Relaxed structures: Im-3m Li(110) on P4/mmm MnAl(201)

15 cells of Li(110) on 6 of MnAl(201), with [1-12] along [010]; the film is strained by +0.7% and −1.6% in the plane and +0.4% along its normal. The learned potential PET-MAD placed the film on the substrate, for up to three pairs of terminations. DFT then relaxed up to 6 Å on each side of the interface, with the rest of the substrate held and the rest of the film rigid, and the same atoms of each slab alone.

The interface (Al54Li75Mn54), relaxed in r2SCAN+rVV10:
183
Lattice="8.371 0 0 0 15.1469 0 0 0 35.84" pbc="T T F"
Al 1.395 1.311 6.955
Al 4.186 1.311 6.955
Al 6.976 1.311 6.955
Al 1.395 8.884 6.955
Al 4.186 8.884 6.955
Al 6.976 8.884 6.955
Mn 0 3.461 7.603
Mn 2.79 3.461 7.603
Mn 5.581 3.461 7.603
Mn 0 11.035 7.603
Mn 2.79 11.035 7.603
Mn 5.581 11.035 7.603
Al 1.395 5.612 8.252
Al 4.186 5.612 8.252
Al 6.976 5.612 8.252
Al 1.395 13.185 8.252
Al 4.186 13.185 8.252
Al 6.976 13.185 8.252
Mn 0 0.189 8.9
Mn 2.79 0.189 8.9
Mn 5.581 0.189 8.9
Mn 0 7.762 8.9
Mn 2.79 7.762 8.9
Mn 5.581 7.762 8.9
Al 1.395 2.339 9.549
Al 4.186 2.339 9.549
Al 6.976 2.339 9.549
Al 1.395 9.912 9.549
Al 4.186 9.912 9.549
Al 6.976 9.912 9.549
Mn 0 4.489 10.197
Mn 2.79 4.489 10.197
Mn 5.581 4.489 10.197
Mn 0 12.063 10.197
Mn 2.79 12.063 10.197
Mn 5.581 12.063 10.197
Al 1.395 6.64 10.846
Al 4.186 6.64 10.846
Al 6.976 6.64 10.846
Al 1.395 14.213 10.846
Al 4.186 14.213 10.846
Al 6.976 14.213 10.846
Mn 0 1.217 11.494
Mn 2.79 1.217 11.494
Mn 5.581 1.217 11.494
Mn 0 8.79 11.494
Mn 2.79 8.79 11.494
Mn 5.581 8.79 11.494
Al 1.395 3.367 12.143
Al 4.186 3.367 12.143
Al 6.976 3.367 12.143
Al 1.395 10.94 12.143
Al 4.186 10.94 12.143
Al 6.976 10.94 12.143
Mn 0 5.517 12.786
Mn 2.79 5.514 12.788
Mn 5.579 5.515 12.783
Mn 2.789 13.09 12.786
Mn 5.582 13.089 12.788
Mn 8.37 13.086 12.789
Al 1.395 0.1 13.437
Al 4.186 0.1 13.44
Al 6.976 0.1 13.44
Al 6.976 7.67 13.449
Al 1.396 7.668 13.454
Al 4.183 7.668 13.452
Mn 0.001 2.237 14.098
Mn 2.791 2.241 14.098
Mn 5.581 2.238 14.097
Mn 0.001 9.802 14.116
Mn 2.79 9.8 14.116
Mn 5.58 9.8 14.114
Al 1.392 4.391 14.725
Al 4.184 4.393 14.724
Al 6.978 4.389 14.714
Al 1.398 11.962 14.725
Al 4.186 11.959 14.723
Al 6.974 11.96 14.73
Mn 2.787 6.538 15.393
Mn 5.579 6.54 15.377
Mn 8.369 6.544 15.382
Mn 0.001 14.109 15.371
Mn 2.789 14.111 15.367
Mn 5.581 14.11 15.372
Al 1.404 1.114 16.053
Al 4.192 1.115 16.062
Al 6.972 1.105 16.074
Al 1.393 8.676 16.134
Al 4.184 8.677 16.126
Al 6.981 8.692 16.11
Mn 2.789 3.263 16.689
Mn 5.579 3.265 16.661
Mn 8.37 3.255 16.692
Mn 0.005 10.86 16.686
Mn 2.789 10.852 16.682
Mn 5.578 10.855 16.702
Al 1.386 5.38 17.299
Al 4.185 5.385 17.312
Al 6.97 5.371 17.266
Al 1.396 12.981 17.321
Al 4.181 12.979 17.288
Al 6.978 12.992 17.323
Mn 5.62 7.46 18.008
Mn 0.033 15.104 17.96
Mn 2.815 15.099 17.976
Mn 5.566 15.092 18.031
Mn 2.785 7.46 18.084
Mn 8.351 7.457 18.094
Li 4.206 2.207 18.906
Li 1.414 9.715 18.937
Li 6.978 9.763 18.95
Li 7.036 2.216 18.963
Li 4.248 9.72 18.969
Li 1.396 2.169 19.092
Li 5.569 4.595 19.424
Li 2.783 12.1 19.407
Li 2.736 4.702 19.5
Li 8.267 4.924 19.515
Li 8.312 12.163 19.485
Li 5.504 12.416 19.556
Li 1.581 14.416 20.239
Li 7.129 14.743 20.212
Li 4.392 6.953 20.261
Li 1.359 7.171 20.658
Li 4.132 15.008 20.734
Li 6.933 7.605 21.075
Li 6.117 1.929 21.795
Li 3.264 2.683 21.813
Li 3.513 9.054 21.802
Li 0.697 9.95 21.792
Li 6.182 10.628 21.845
Li 0.522 1.09 21.944
Li 0.48 3.989 22.002
Li 3.341 11.998 22.048
Li 5.992 4.805 22.088
Li 3.176 5.564 22.219
Li 0.445 12.77 22.16
Li 6.078 13.55 22.266
Li 4.707 0.664 24.338
Li 1.916 1.674 24.338
Li 7.497 2.684 24.338
Li 4.707 3.694 24.338
Li 1.916 4.703 24.338
Li 7.497 5.713 24.338
Li 4.707 6.723 24.338
Li 1.916 7.733 24.338
Li 7.497 8.742 24.338
Li 4.707 9.752 24.338
Li 1.916 10.762 24.338
Li 7.497 11.772 24.338
Li 4.707 12.782 24.338
Li 1.916 13.791 24.338
Li 7.497 14.801 24.338
Li 0.528 0.658 26.761
Li 6.109 1.668 26.761
Li 3.319 2.677 26.761
Li 0.528 3.687 26.761
Li 6.109 4.697 26.761
Li 3.319 5.707 26.761
Li 0.528 6.717 26.761
Li 6.109 7.726 26.761
Li 3.319 8.736 26.761
Li 0.528 9.746 26.761
Li 6.109 10.756 26.761
Li 3.319 11.766 26.761
Li 0.528 12.775 26.761
Li 6.109 13.785 26.761
Li 3.319 14.795 26.761
Li 4.708 0.663 29.13
Li 1.918 1.673 29.13
Li 7.498 2.683 29.13
Li 4.708 3.693 29.13
Li 1.918 4.702 29.13
Li 7.498 5.712 29.13
Li 4.708 6.722 29.13
Li 1.918 7.732 29.13
Li 7.498 8.742 29.13
Li 4.708 9.751 29.13
Li 1.918 10.761 29.13
Li 7.498 11.771 29.13
Li 4.708 12.781 29.13
Li 1.918 13.79 29.13
Li 7.498 14.8 29.13

The strained slab of Im-3m Li(110) alone (Li75), relaxed in r2SCAN+rVV10:
75
Lattice="8.371 0 0 0 15.1469 0 0 0 23.04" pbc="T T F"
Li 4.64 0.497 6.731
Li 1.85 1.507 6.731
Li 7.431 2.517 6.731
Li 4.64 3.527 6.731
Li 1.85 4.537 6.731
Li 7.431 5.546 6.731
Li 4.64 6.556 6.731
Li 1.85 7.566 6.731
Li 7.431 8.576 6.731
Li 4.64 9.586 6.731
Li 1.85 10.595 6.731
Li 7.431 11.605 6.731
Li 4.64 12.615 6.731
Li 1.85 13.625 6.731
Li 7.431 14.634 6.731
Li 0.459 0.494 9.099
Li 6.04 1.504 9.099
Li 3.25 2.514 9.099
Li 0.459 3.523 9.099
Li 6.04 4.533 9.099
Li 3.25 5.543 9.099
Li 0.459 6.553 9.099
Li 6.04 7.563 9.099
Li 3.25 8.572 9.099
Li 0.459 9.582 9.099
Li 6.04 10.592 9.099
Li 3.25 11.602 9.099
Li 0.459 12.611 9.099
Li 6.04 13.621 9.099
Li 3.25 14.631 9.099
Li 4.64 0.497 11.517
Li 1.85 1.507 11.517
Li 7.43 2.517 11.517
Li 4.64 3.526 11.517
Li 1.85 4.536 11.517
Li 7.43 5.546 11.517
Li 4.64 6.556 11.517
Li 1.85 7.565 11.517
Li 7.43 8.575 11.517
Li 4.64 9.585 11.517
Li 1.85 10.595 11.517
Li 7.43 11.605 11.517
Li 4.64 12.614 11.517
Li 1.85 13.624 11.517
Li 7.43 14.634 11.517
Li 0.462 0.491 13.939
Li 6.042 1.5 13.939
Li 3.252 2.51 13.939
Li 0.462 3.52 13.939
Li 6.042 4.53 13.939
Li 3.252 5.54 13.939
Li 0.462 6.55 13.939
Li 6.042 7.559 13.939
Li 3.252 8.569 13.939
Li 0.462 9.579 13.939
Li 6.042 10.589 13.939
Li 3.252 11.598 13.939
Li 0.462 12.608 13.939
Li 6.042 13.618 13.939
Li 3.252 14.628 13.939
Li 4.641 0.496 16.309
Li 1.851 1.506 16.309
Li 7.432 2.516 16.309
Li 4.641 3.525 16.309
Li 1.851 4.535 16.309
Li 7.432 5.545 16.309
Li 4.641 6.555 16.309
Li 1.851 7.565 16.309
Li 7.432 8.574 16.309
Li 4.641 9.584 16.309
Li 1.851 10.594 16.309
Li 7.432 11.604 16.309
Li 4.641 12.614 16.309
Li 1.851 13.623 16.309
Li 7.432 14.633 16.309

The interface (Al54Li75Mn54), relaxed in r2SCAN+rVV10:
183
Lattice="8.371 0 0 0 15.1469 0 0 0 35.84" pbc="T T F"
Mn 0 6.734 6.881
Mn 2.79 6.734 6.881
Mn 5.581 6.734 6.881
Mn 0 14.307 6.881
Mn 2.79 14.307 6.881
Mn 5.581 14.307 6.881
Al 1.395 1.311 7.53
Al 4.186 1.311 7.53
Al 6.976 1.311 7.53
Al 1.395 8.884 7.53
Al 4.186 8.884 7.53
Al 6.976 8.884 7.53
Mn 0 3.461 8.178
Mn 2.79 3.461 8.178
Mn 5.581 3.461 8.178
Mn 0 11.035 8.178
Mn 2.79 11.035 8.178
Mn 5.581 11.035 8.178
Al 1.395 5.612 8.827
Al 4.186 5.612 8.827
Al 6.976 5.612 8.827
Al 1.395 13.185 8.827
Al 4.186 13.185 8.827
Al 6.976 13.185 8.827
Mn 0 0.189 9.476
Mn 2.79 0.189 9.476
Mn 5.581 0.189 9.476
Mn 0 7.762 9.476
Mn 2.79 7.762 9.476
Mn 5.581 7.762 9.476
Al 1.395 2.339 10.124
Al 4.186 2.339 10.124
Al 6.976 2.339 10.124
Al 1.395 9.912 10.124
Al 4.186 9.912 10.124
Al 6.976 9.912 10.124
Mn 0 4.489 10.773
Mn 2.79 4.489 10.773
Mn 5.581 4.489 10.773
Mn 0 12.063 10.773
Mn 2.79 12.063 10.773
Mn 5.581 12.063 10.773
Al 1.395 6.64 11.421
Al 4.186 6.64 11.421
Al 6.976 6.64 11.421
Al 1.395 14.213 11.421
Al 4.186 14.213 11.421
Al 6.976 14.213 11.421
Mn 0 1.217 12.069
Mn 2.79 1.217 12.069
Mn 5.581 1.217 12.069
Mn 0 8.79 12.069
Mn 2.79 8.79 12.069
Mn 5.581 8.79 12.069
Al 1.395 3.366 12.714
Al 4.186 3.365 12.716
Al 6.975 3.364 12.717
Al 1.394 10.939 12.72
Al 4.184 10.938 12.717
Al 6.977 10.939 12.718
Mn 2.793 5.522 13.357
Mn 5.581 5.522 13.359
Mn 8.369 5.522 13.355
Mn 2.79 13.095 13.365
Mn 5.58 13.095 13.366
Mn 8.37 13.095 13.365
Al 4.185 0.075 14.05
Al 1.397 7.654 14.032
Al 4.186 7.654 14.031
Al 6.975 7.654 14.03
Al 1.394 0.073 14.051
Al 6.976 0.075 14.051
Mn 0.003 2.237 14.661
Mn 2.789 2.236 14.654
Mn 5.58 2.236 14.663
Mn 0 9.804 14.663
Mn 2.788 9.807 14.663
Mn 5.582 9.806 14.652
Al 1.394 4.412 15.283
Al 4.186 4.41 15.287
Al 6.976 4.407 15.287
Al 1.392 11.982 15.3
Al 4.182 11.983 15.292
Al 6.975 11.988 15.293
Mn 0.002 6.535 15.968
Mn 2.797 6.531 15.977
Mn 5.577 6.53 15.986
Mn 2.789 14.098 16.028
Mn 5.583 14.103 16.023
Mn 8.37 14.098 16.031
Al 1.396 1.108 16.648
Al 6.976 1.114 16.65
Al 4.184 8.664 16.636
Al 6.979 8.656 16.646
Al 4.186 1.112 16.652
Al 1.391 8.659 16.654
Mn -0.001 3.262 17.205
Mn 2.785 3.257 17.18
Mn 5.575 3.269 17.206
Mn 2.783 10.81 17.202
Mn 5.578 10.798 17.161
Mn 8.355 10.809 17.192
Al 1.412 5.386 17.901
Al 4.17 5.372 17.949
Al 6.993 5.388 17.896
Al 4.218 12.892 17.942
Al 1.384 12.886 17.983
Al 6.961 12.901 17.981
Li 2.799 7.588 18.811
Li 0.009 15.114 18.82
Li 5.576 15.145 18.838
Li 5.618 7.616 18.86
Li 2.824 15.117 18.872
Li 8.357 7.562 18.983
Li 1.358 2.432 19.346
Li 6.876 2.463 19.426
Li 4.125 10.031 19.373
Li 1.287 10.15 19.435
Li 4.088 2.76 19.489
Li 6.824 10.428 19.461
Li 0.087 4.737 20.076
Li 5.679 5.065 20.128
Li 2.905 12.389 20.142
Li 2.683 5.301 20.526
Li 8.331 12.688 20.483
Li 5.503 13.061 20.867
Li 7.635 0.27 21.692
Li 4.72 0.994 21.745
Li 4.68 7.397 21.697
Li 1.809 8.159 21.718
Li 2.127 14.47 21.727
Li 7.489 6.473 21.874
Li 7.365 9.42 21.922
Li 1.851 2.35 21.988
Li 4.497 10.349 22.043
Li 7.332 3.159 22.092
Li 4.579 3.966 22.205
Li 1.669 11.095 22.154
Li 3.221 0.148 24.277
Li 0.431 1.158 24.277
Li 6.011 2.168 24.277
Li 3.221 3.177 24.277
Li 0.431 4.187 24.277
Li 6.011 5.197 24.277
Li 3.221 6.207 24.277
Li 0.431 7.217 24.277
Li 6.011 8.226 24.277
Li 3.221 9.236 24.277
Li 0.431 10.246 24.277
Li 6.011 11.256 24.277
Li 3.221 12.266 24.277
Li 0.431 13.275 24.277
Li 6.011 14.285 24.277
Li 7.414 0.142 26.7
Li 4.623 1.152 26.7
Li 1.833 2.161 26.7
Li 7.414 3.171 26.7
Li 4.623 4.181 26.7
Li 1.833 5.191 26.7
Li 7.414 6.201 26.7
Li 4.623 7.21 26.7
Li 1.833 8.22 26.7
Li 7.414 9.23 26.7
Li 4.623 10.24 26.7
Li 1.833 11.25 26.7
Li 7.414 12.259 26.7
Li 4.623 13.269 26.7
Li 1.833 14.279 26.7
Li 3.222 0.147 29.069
Li 0.432 1.157 29.069
Li 6.013 2.167 29.069
Li 3.222 3.176 29.069
Li 0.432 4.186 29.069
Li 6.013 5.196 29.069
Li 3.222 6.206 29.069
Li 0.432 7.216 29.069
Li 6.013 8.225 29.069
Li 3.222 9.235 29.069
Li 0.432 10.245 29.069
Li 6.013 11.255 29.069
Li 3.222 12.265 29.069
Li 0.432 13.274 29.069
Li 6.013 14.284 29.069
